Relaxed structures from a DFT study of the gas-phase reaction CH3C(O)OH + Si(OH)(OSiH3)3 → H2O + Si(OSiH3)3(OC(O)(CH3)); second reactant: a molecular model of a lone silanol, surface modeled: silica

They can include metastable forms and fragments. Learned potentials proposed many of the starting structures.

The reactants' complex (2 C, 14 H, 6 O and 4 Si atoms, singlet), relaxed in ωB97X-D3(BJ):
26
pbc="F F F"
C 2.036 -3.304 1.115
H 3.119 -3.21 0.946
H 1.895 -3.754 2.109
H 1.59 -3.94 0.342
C 1.408 -1.937 1.082
O 0.577 -1.585 0.265
O 1.861 -1.134 2.042
H 1.416 -0.257 1.931
O 0.557 1.194 1.507
H 0.56 1.982 2.06
Si -0.23 1.383 0.062
O -0.629 2.96 0.009
Si -1.682 3.83 -0.909
H -1.794 3.23 -2.264
H -3.019 3.847 -0.265
H -1.164 5.215 -1.014
O 0.76 1.039 -1.159
Si 1.012 -0.111 -2.309
H -0.173 -0.985 -2.464
H 2.22 -0.906 -1.981
H 1.256 0.608 -3.587
O -1.585 0.515 0
Si -2.308 -0.874 0.505
H -1.789 -1.288 1.831
H -2.14 -1.953 -0.493
H -3.755 -0.565 0.64
